Relaxed structures from a DFT study of interstitial H in amorphous Ga-Zn oxide (Ga:Zn = 2:1)

They can include metastable forms and reference structures, such as a clean host or a free molecule. Learned potentials proposed many of the starting structures, and made any amorphous part.

A periodic cell (Ga48HO96Zn24, charge -1), relaxed in r2SCAN:
169
Lattice="12.7984 0 0 0 12.7984 0 0 0 12.7984" pbc="T T T"
Ga 6.636 0.457 0.028
O 7.565 9.267 0.026
O 0.445 0.391 0.076
Ga 8.286 3.273 0.096
Ga 12.595 4.71 0.156
O 10.377 1.41 0.474
O 6.645 4.236 0.473
O 5.286 11.123 0.744
Zn 12.705 7.867 0.838
O 9.069 6.715 0.93
Ga 9.757 12.426 0.911
Ga 3.494 1.416 0.964
O 9.749 4.085 1.03
Ga 4.567 7.491 1.04
O 5.37 1.453 1.098
O 12.39 3.093 1.23
Zn 3.052 4.595 1.197
Zn 7.249 5.994 1.229
Zn 9.247 8.756 1.225
O 7.875 12.619 1.255
Ga 6.515 9.922 1.407
H 9.439 10.402 1.392
O 12.153 5.977 1.556
O 2.515 2.801 1.684
O 2.781 12.731 1.736
Ga 10.67 2.682 1.799
Ga 6.039 3.04 1.825
O 11.209 8.767 1.772
Zn 0.892 12.503 1.937
O 3.9 6.122 2.042
O 7.785 2.587 2.104
Zn 10.308 5.657 2.134
O 5.639 8.469 2.211
O 1.24 7.755 2.293
Zn 4.057 11.499 2.265
O 10.922 12.196 2.345
Ga 11.494 10.472 2.545
O 0.551 10.656 2.507
Ga 0.948 2.768 2.631
O 7.398 10.518 2.906
Ga 7.122 12.328 2.945
O 4.829 3.748 2.989
O 6.739 5.821 3.042
O 3.465 9.823 3.024
O 0.347 1.14 3.054
Ga 1.688 9.33 3.107
Ga 0.51 6.256 3.162
O 0.559 4.374 3.436
O 5.35 12.39 3.441
O 10.32 2.263 3.516
Ga 4.959 5.691 3.569
O 8.661 8.081 3.614
Zn 10.585 8.126 3.647
Ga 8.487 2.326 3.788
O 9.643 5.396 3.944
Ga 4.816 8.94 3.919
Zn 11.542 0.778 4.029
O 8.094 0.514 4.095
Ga 8.058 6.381 4.176
O 10.952 9.915 4.243
O 11.911 6.932 4.265
Ga 4.073 3.209 4.641
O 4.567 7.28 4.616
Zn 7.735 9.498 4.584
O 2.273 2.931 4.748
O 1.62 6.196 4.757
O 1.717 9.182 4.949
Ga 4.544 0.001 5.018
O 2.743 12.464 4.981
O 7.742 3.344 5.064
O 5.852 9.823 5.129
O 5.09 1.804 5.229
Ga 10.973 5.678 5.23
Ga 1.163 4.426 5.301
O 4.499 4.89 5.266
Zn 1.767 1.202 5.668
O 12.671 1.361 5.667
O 10.546 12.314 5.684
Zn 8.569 12.458 5.718
O 7.343 6.641 5.783
Zn 2 10.909 5.798
O 12.109 4.449 5.918
Ga 1.466 7.653 5.869
Ga 11.186 10.559 5.901
Ga 6.715 2.41 6.189
Ga 4.288 6.446 6.291
O 8.002 10.662 6.346
O 0.095 10.812 6.467
O 10.176 6.645 6.637
O 5.083 12.281 6.692
Ga 11.588 0.553 6.836
Ga 6.046 10.709 6.833
O 7.683 0.958 6.87
O 1.833 4.563 7.089
O 2.819 7.219 7.087
Ga 8.391 6.417 7.202
O 0.177 7.512 7.205
O 10.397 9.591 7.272
O 2.753 1.641 7.415
O 10.447 1.88 7.378
Zn 11.475 3.47 7.387
Ga 11.246 7.941 7.534
O 5.717 2.966 7.595
Zn 4.646 1.263 7.688
O 5.022 9.327 7.744
O 5.396 6.358 7.775
O 2.383 10.803 7.774
Ga 8.93 1.23 8.17
Ga 2.061 3.131 8.168
Zn 1.479 6.205 8.153
Ga 8.675 10.721 8.198
Ga 0.596 11.029 8.242
O 8.072 5.013 8.306
O 7.924 7.907 8.299
O 12.503 12.684 8.264
Zn 6.063 4.65 8.457
Ga 6.036 7.936 8.466
O 6.839 11.194 8.55
O 0.229 2.831 8.716
O 9.539 12.328 8.651
Ga 3.61 9.971 8.814
O 10.777 4.34 9.05
O 10.914 7.588 9.308
O 8.386 2.368 9.439
Ga 0.157 1.132 9.513
O 5.241 0.977 9.609
Ga 9.019 4.088 9.576
Ga 9.222 8.167 9.681
O 0.755 5.595 9.84
O 0.097 10.286 9.781
O 2.773 3.366 9.862
O 2.681 8.733 9.913
O 8.945 9.944 9.89
Ga 5.832 12.004 9.862
Ga 12.329 4.184 9.988
O 1.736 0.511 10.111
O 5.647 8.113 10.244
O 4.364 10.957 10.196
Zn 3.471 1.613 10.349
Zn 6.602 2.307 10.268
O 6.127 4.185 10.327
Zn 10.397 12.313 10.385
O 11.536 1.019 10.644
Zn 12.332 7.062 10.575
O 3.848 5.947 10.821
Ga 3.922 7.736 10.868
Ga 1.255 9.56 10.966
O 8.686 7.19 11.097
Ga 2.586 4.644 11.206
O 8.864 4.385 11.406
O 6.802 12.056 11.413
O 12.573 3.312 11.562
Zn 6.941 7.845 11.637
Zn 8.23 10.705 11.6
Ga 5.382 4.897 11.812
O 11.431 5.743 11.76
O 0.374 8.225 11.831
Ga 1.829 12.611 11.825
O 7.457 1.893 12.02
O 2.109 10.814 12.019
O 9.838 11.659 12.045
O 3.428 0.753 12.057
Ga 9.636 5.927 12.074
Zn 4.07 10.547 12.139
Ga 12.025 1.662 12.34
O 3.961 3.877 12.392
O 3.856 8.542 12.535
O 1.577 5.136 12.688
O 5.865 6.596 12.721

A periodic cell (Ga48HO96Zn24, charge -1), relaxed in HSE06:
169
Lattice="12.7984 0 0 0 12.7984 0 0 0 12.7984" pbc="T T T"
Ga 6.673 0.504 0.047
O 7.567 9.277 0.024
O 0.463 0.402 0.072
Ga 8.278 3.315 0.086
Ga 12.586 4.718 0.143
O 10.401 1.381 0.472
O 6.642 4.249 0.481
Zn 12.708 7.867 0.84
O 5.277 11.075 0.767
O 9.073 6.728 0.914
Ga 9.771 12.401 0.913
Ga 3.502 1.412 0.969
O 9.745 4.07 1.02
Ga 4.577 7.486 1.042
O 5.378 1.471 1.087
Zn 9.295 8.791 1.114
O 12.376 3.099 1.215
Zn 3.048 4.599 1.188
Zn 7.251 6.011 1.237
O 7.885 12.622 1.266
Ga 6.524 9.905 1.42
H 9.432 10.449 1.371
O 12.15 5.974 1.544
O 2.526 2.801 1.678
Ga 10.658 2.665 1.777
Ga 6.044 3.051 1.831
O 11.196 8.782 1.755
O 2.81 12.733 1.753
Zn 0.921 12.504 1.929
O 3.908 6.121 2.039
O 7.78 2.588 2.107
Zn 10.301 5.651 2.114
O 5.642 8.458 2.217
O 1.227 7.757 2.303
Zn 4.069 11.488 2.283
O 10.939 12.184 2.344
Ga 11.529 10.471 2.541
O 0.578 10.646 2.475
Ga 0.944 2.777 2.59
O 7.407 10.501 2.917
O 0.366 1.152 3.029
O 4.834 3.751 2.991
O 6.739 5.83 3.045
O 3.47 9.808 3.041
Ga 7.136 12.308 2.95
Ga 1.694 9.325 3.113
Ga 0.495 6.255 3.156
O 0.594 4.377 3.409
O 5.37 12.382 3.449
O 10.317 2.243 3.492
Ga 4.962 5.691 3.567
O 8.663 8.057 3.741
Zn 10.571 8.146 3.656
Ga 8.49 2.302 3.779
O 9.631 5.368 3.921
Ga 4.821 8.93 3.924
Zn 11.565 0.784 4.002
O 8.101 0.495 4.099
Ga 8.055 6.344 4.203
O 11.875 6.899 4.234
O 11.034 9.909 4.233
Ga 4.072 3.215 4.638
O 4.578 7.275 4.619
Zn 7.713 9.487 4.617
O 1.598 6.197 4.75
O 2.279 2.937 4.763
Ga 4.546 0.014 5.007
O 1.706 9.183 4.953
O 2.754 12.461 4.986
O 7.758 3.316 5.058
O 5.841 9.815 5.147
O 5.093 1.813 5.214
Ga 10.96 5.637 5.201
Ga 1.163 4.426 5.285
O 4.488 4.894 5.257
O 12.666 1.287 5.642
Zn 1.771 1.205 5.655
O 10.527 12.258 5.733
Zn 8.572 12.454 5.734
O 7.32 6.524 5.807
Zn 2.007 10.908 5.814
O 12.104 4.41 5.877
Ga 1.481 7.647 5.862
Ga 11.214 10.523 5.908
Ga 6.717 2.404 6.179
Ga 4.302 6.44 6.289
O 7.963 10.675 6.417
O 0.11 10.841 6.481
O 10.178 6.565 6.637
O 5.08 12.3 6.678
Ga 11.587 0.515 6.83
Ga 6.012 10.723 6.847
O 7.698 0.971 6.874
O 1.817 4.557 7.08
O 2.829 7.21 7.071
Ga 8.395 6.386 7.207
O 0.187 7.473 7.182
O 10.435 9.497 7.204
O 2.749 1.651 7.417
O 10.467 1.863 7.369
Zn 11.479 3.464 7.38
Ga 11.254 7.879 7.5
O 5.723 2.964 7.581
Zn 4.642 1.272 7.689
O 5.382 6.358 7.786
O 5.028 9.338 7.772
O 2.391 10.803 7.794
Zn 1.476 6.196 8.135
Ga 8.943 1.258 8.165
Ga 2.059 3.138 8.163
O 8.074 5.009 8.332
O 7.915 7.879 8.289
Ga 8.559 10.817 8.257
Ga 0.604 11.038 8.251
O 12.494 12.683 8.277
Zn 6.071 4.646 8.456
Ga 6.034 7.926 8.468
O 6.76 11.265 8.584
O 0.234 2.83 8.713
O 9.506 12.357 8.688
Ga 3.611 9.978 8.839
O 10.787 4.326 9.05
O 10.909 7.587 9.285
O 8.399 2.38 9.442
Ga 0.16 1.136 9.507
O 5.217 1.011 9.628
Ga 9.034 4.093 9.584
Ga 9.227 8.192 9.634
O 0.743 5.602 9.83
O 0.111 10.3 9.788
O 2.753 3.387 9.859
O 2.684 8.741 9.931
O 8.886 9.953 9.869
Ga 5.777 12.048 9.916
Ga 12.341 4.181 9.979
O 1.734 0.521 10.111
O 5.643 8.115 10.243
O 4.342 10.964 10.228
Zn 6.612 2.323 10.266
O 6.114 4.19 10.333
Zn 3.451 1.642 10.366
Zn 10.415 12.331 10.398
Zn 12.323 7.066 10.566
O 11.557 1.025 10.651
O 3.847 5.956 10.826
Ga 3.924 7.739 10.872
Ga 1.249 9.564 10.976
O 8.718 7.257 11.093
Ga 2.591 4.655 11.206
O 8.851 4.43 11.4
O 6.776 12.092 11.443
O 12.558 3.321 11.558
Zn 6.951 7.852 11.625
Zn 8.205 10.735 11.598
Ga 5.381 4.91 11.812
O 11.423 5.756 11.759
O 0.353 8.237 11.827
Ga 1.831 12.613 11.816
O 7.481 1.921 12.02
O 2.096 10.819 12.027
O 9.831 11.652 12.037
O 3.411 0.767 12.063
Ga 9.635 5.966 12.051
Zn 4.05 10.526 12.168
Ga 12.04 1.667 12.343
O 3.962 3.895 12.386
O 3.848 8.522 12.543
O 1.57 5.128 12.679
O 5.875 6.604 12.716

A periodic cell (Ga48HO96Zn24, charge -1), relaxed in r2SCAN:
169
Lattice="12.7984 0 0 0 12.7984 0 0 0 12.7984" pbc="T T T"
Ga 6.536 0.432 0.014
O 0.466 0.522 0.143
Ga 8.304 3.222 0.061
Ga 12.614 4.765 0.148
O 7.67 9.271 0.135
O 6.647 4.171 0.447
O 10.354 1.511 0.454
O 5.218 11.102 0.706
Zn 12.58 7.993 0.774
Ga 9.641 12.611 0.832
O 9.042 6.601 0.924
Ga 3.459 1.433 0.981
O 9.719 4.062 1.048
Ga 4.594 7.493 1.014
O 5.332 1.441 1.12
O 12.37 3.165 1.238
Zn 3.065 4.608 1.202
Zn 7.243 5.881 1.228
O 7.793 12.638 1.246
Zn 9.047 8.549 1.382
Ga 6.475 9.962 1.393
O 12.12 6.059 1.53
O 2.485 2.825 1.69
O 10.944 8.953 1.686
Ga 10.679 2.701 1.841
Ga 6.035 3.013 1.826
O 2.752 12.789 1.844
O 3.887 6.157 2.042
Zn 0.856 12.599 1.992
O 7.773 2.559 2.135
Zn 10.31 5.618 2.134
O 5.631 8.502 2.206
Zn 4.031 11.512 2.239
O 10.658 12.121 2.249
O 1.068 7.885 2.271
O 0.489 10.739 2.496
Ga 0.923 2.817 2.624
Ga 11.447 10.555 2.571
O 7.572 10.493 2.804
O 4.819 3.76 2.968
O 6.735 5.814 3.047
O 3.425 9.833 3.012
Ga 7.169 12.296 2.963
O 0.226 1.224 3.098
Ga 0.491 6.31 3.13
Ga 1.633 9.41 3.108
O 0.574 4.431 3.422
O 5.392 12.297 3.434
O 8.676 8.073 3.484
O 10.308 2.298 3.563
Ga 4.947 5.703 3.557
Zn 10.611 8.15 3.647
Ga 8.464 2.313 3.815
O 9.644 5.377 3.944
Ga 4.79 8.96 3.902
O 8.109 0.492 4.128
Ga 8.073 6.373 4.146
Zn 11.594 1.05 4.337
O 11.883 6.923 4.255
O 11.008 9.912 4.263
Zn 7.735 9.479 4.545
Ga 4.101 3.212 4.641
O 4.594 7.297 4.606
O 1.623 6.253 4.713
O 2.288 2.964 4.76
O 1.644 9.246 4.945
O 2.764 12.489 4.979
Ga 4.575 12.792 4.992
O 7.757 3.334 5.106
O 5.878 9.859 5.059
O 5.134 1.798 5.18
Ga 10.988 5.636 5.225
Ga 1.204 4.482 5.302
O 4.514 4.904 5.256
Zn 1.851 1.235 5.726
O 10.626 12.296 5.728
Zn 8.646 12.436 5.742
O 7.424 6.769 5.75
Zn 1.991 10.961 5.846
O 12.75 1.333 5.901
O 12.132 4.393 5.877
Ga 1.492 7.691 5.851
Ga 11.25 10.521 5.942
Ga 6.752 2.356 6.221
Ga 4.342 6.466 6.285
O 8.026 10.636 6.35
O 10.211 6.587 6.64
O 0.115 10.838 6.601
O 5.133 12.289 6.663
Ga 6.076 10.701 6.816
O 7.772 0.938 6.894
Ga 11.691 0.361 7.012
O 2.867 7.256 7.029
O 1.85 4.614 7.105
Ga 8.417 6.394 7.188
O 0.217 7.509 7.196
O 10.421 9.529 7.258
O 2.804 1.682 7.433
Zn 11.561 3.359 7.353
O 10.56 1.756 7.475
Ga 11.274 7.889 7.522
O 5.735 2.924 7.604
Zn 4.665 1.225 7.715
O 5.116 9.286 7.702
O 2.468 10.785 7.741
O 5.452 6.337 7.76
Ga 9.004 1.163 8.232
Ga 2.097 3.17 8.18
Zn 1.587 6.301 8.201
Ga 8.661 10.715 8.227
O 8.096 4.975 8.272
O 7.979 7.861 8.305
Ga 0.7 10.792 8.425
Zn 6.087 4.617 8.46
Ga 6.097 7.911 8.483
O 6.842 11.219 8.547
O 12.531 12.507 8.488
O 0.275 2.822 8.717
O 9.59 12.26 8.71
Ga 3.627 9.838 8.766
O 10.82 4.316 9.007
O 10.962 7.594 9.309
O 8.395 2.349 9.426
Ga 9.066 4.05 9.538
O 5.219 0.952 9.636
Ga 0.139 1.139 9.559
Ga 9.259 8.133 9.686
O 2.765 8.514 9.709
O 0.808 5.601 9.848
O 2.812 3.396 9.87
O 8.911 9.896 9.901
Ga 5.775 11.962 9.855
Ga 12.364 4.188 9.96
O 1.732 0.614 10.187
O 4.349 10.866 10.156
Zn 6.617 2.272 10.252
O 6.141 4.151 10.327
O 5.732 8.072 10.266
Zn 3.473 1.639 10.412
Zn 10.62 12.159 10.416
O 11.472 1.127 10.648
Zn 12.403 7.055 10.576
Ga 3.949 7.725 10.819
Ga 0.773 9.904 10.787
O 3.903 5.922 10.877
O 8.723 7.178 11.119
Ga 2.585 4.661 11.217
O 12.05 11.003 11.157
O 8.905 4.334 11.38
O 6.722 12.014 11.421
Zn 8.171 10.712 11.543
O 12.641 3.365 11.561
O 11.447 5.751 11.747
Zn 6.994 7.836 11.684
Ga 5.372 4.873 11.797
O 0.227 8.398 11.755
O 2.008 10.824 11.914
Ga 1.788 12.632 11.86
O 7.443 1.837 12.019
H 11.603 10.792 11.988
O 3.436 0.707 12.102
Ga 9.65 5.881 12.06
Zn 3.946 10.497 12.078
O 9.702 11.672 12.103
Ga 12.026 1.734 12.318
O 3.953 3.846 12.41
O 3.894 8.524 12.499
O 1.596 5.197 12.707
O 5.905 6.576 12.745

A periodic cell (Ga48HO96Zn24, charge -1), relaxed in HSE06:
169
Lattice="12.7984 0 0 0 12.7984 0 0 0 12.7984" pbc="T T T"
Ga 6.586 0.502 0.03
Ga 12.604 4.782 0.131
O 0.476 0.546 0.158
O 7.654 9.272 0.151
O 6.651 4.173 0.444
O 10.369 1.488 0.453
O 5.16 11.023 0.737
Zn 12.59 7.998 0.777
Ga 9.641 12.602 0.834
O 9.039 6.607 0.891
Ga 3.474 1.426 0.992
O 9.689 4.05 1.017
Ga 4.597 7.478 1.006
O 5.347 1.471 1.099
O 12.33 3.181 1.225
Zn 3.066 4.611 1.18
Zn 7.243 5.887 1.215
O 7.795 12.645 1.264
Zn 9.061 8.555 1.374
Ga 6.455 9.944 1.407
O 12.122 6.056 1.521
O 2.498 2.827 1.668
O 10.956 8.954 1.669
Ga 10.631 2.694 1.817
Ga 6.059 3.024 1.838
O 2.773 0.007 1.877
O 3.902 6.144 2.033
Zn 0.876 12.609 2.007
Zn 10.306 5.613 2.087
O 7.768 2.549 2.178
O 5.616 8.481 2.212
O 10.659 12.088 2.221
O 1.066 7.885 2.287
Zn 4.026 11.501 2.269
Ga 0.916 2.838 2.549
Ga 11.48 10.552 2.545
O 0.518 10.737 2.468
O 7.545 10.478 2.817
O 4.832 3.759 2.969
O 6.746 5.814 3.037
Ga 7.178 12.283 2.977
O 0.259 1.26 3.092
Ga 0.491 6.306 3.126
Ga 1.624 9.407 3.131
O 3.415 9.828 3.061
O 0.636 4.435 3.385
O 5.402 12.306 3.437
Ga 4.961 5.698 3.544
O 8.704 8.066 3.465
O 10.3 2.309 3.55
Zn 10.64 8.165 3.657
Ga 8.458 2.284 3.84
O 9.643 5.351 3.9
Ga 4.786 8.948 3.906
Ga 8.098 6.364 4.116
O 8.121 0.461 4.151
O 11.866 6.874 4.24
O 11.115 9.906 4.234
Zn 11.668 1.238 4.37
Zn 7.695 9.409 4.541
Ga 4.121 3.22 4.641
O 4.609 7.285 4.596
O 1.623 6.244 4.706
O 2.32 2.973 4.791
Ga 4.577 0.011 4.981
O 1.611 9.24 4.967
O 2.775 12.485 4.986
O 7.785 3.31 5.141
O 5.876 9.838 5.073
O 5.149 1.806 5.179
O 4.547 4.903 5.248
Ga 10.986 5.564 5.184
Ga 1.222 4.474 5.287
Zn 1.88 1.241 5.727
O 7.483 6.824 5.713
O 12.139 4.312 5.806
O 10.595 12.198 5.82
Zn 8.655 12.409 5.774
O 12.773 1.283 5.926
Ga 1.523 7.669 5.852
Ga 11.295 10.46 5.939
Zn 1.998 10.959 5.866
Ga 6.759 2.341 6.236
Ga 4.373 6.46 6.271
O 7.972 10.655 6.479
O 10.239 6.446 6.648
O 0.127 10.907 6.627
O 5.125 12.304 6.645
Ga 6.037 10.714 6.831
O 7.789 0.94 6.909
Ga 11.706 0.285 7.007
O 2.904 7.238 7.01
O 1.838 4.603 7.102
O 10.496 9.347 7.115
Ga 8.432 6.391 7.162
O 0.264 7.43 7.191
Zn 11.585 3.34 7.346
O 2.805 1.681 7.449
O 10.597 1.724 7.451
Ga 11.315 7.772 7.479
O 5.747 2.906 7.619
Zn 4.662 1.216 7.731
O 5.49 6.34 7.733
O 5.128 9.296 7.729
O 2.481 10.784 7.76
Ga 9.033 1.209 8.222
Ga 2.097 3.168 8.177
O 8.101 4.973 8.238
Zn 1.623 6.286 8.202
O 7.984 7.832 8.294
Ga 8.468 10.878 8.34
Zn 6.104 4.617 8.45
Ga 0.716 10.811 8.446
Ga 6.112 7.907 8.478
O 12.505 12.499 8.531
O 6.694 11.319 8.612
O 0.28 2.818 8.719
Ga 3.628 9.833 8.787
O 9.524 12.313 8.789
O 10.844 4.31 8.992
O 10.968 7.593 9.282
O 8.415 2.389 9.411
Ga 9.085 4.085 9.505
Ga 0.13 1.144 9.562
Ga 9.28 8.189 9.62
O 5.175 0.992 9.674
O 2.787 8.479 9.681
O 2.789 3.418 9.868
O 0.821 5.597 9.857
O 8.813 9.918 9.886
Ga 12.383 4.186 9.95
Ga 5.666 12.008 9.956
O 1.717 0.629 10.204
Zn 6.626 2.29 10.215
O 4.29 10.856 10.21
O 6.151 4.167 10.324
O 5.738 8.066 10.258
Zn 3.441 1.681 10.448
Zn 10.604 12.197 10.451
Zn 12.404 7.064 10.56
O 11.483 1.141 10.668
Ga 3.96 7.718 10.807
Ga 0.728 9.927 10.813
O 3.907 5.921 10.855
O 8.764 7.271 11.095
Ga 2.573 4.687 11.204
O 11.975 10.964 11.169
O 8.9 4.413 11.335
O 6.669 12.043 11.481
O 12.624 3.38 11.56
Zn 8.121 10.726 11.572
O 11.445 5.775 11.742
Zn 7.011 7.842 11.667
Ga 5.363 4.884 11.778
O 0.222 8.4 11.752
O 1.956 10.839 11.943
Ga 1.779 12.646 11.87
O 7.484 1.868 11.992
Ga 9.656 5.954 12.011
H 11.501 10.719 11.97
O 3.417 0.716 12.117
Zn 3.879 10.453 12.124
O 9.658 11.675 12.104
Ga 12.034 1.748 12.332
O 3.95 3.865 12.385
O 3.863 8.48 12.495
O 1.589 5.194 12.699
O 5.91 6.577 12.727
Ga 8.3 3.292 12.778
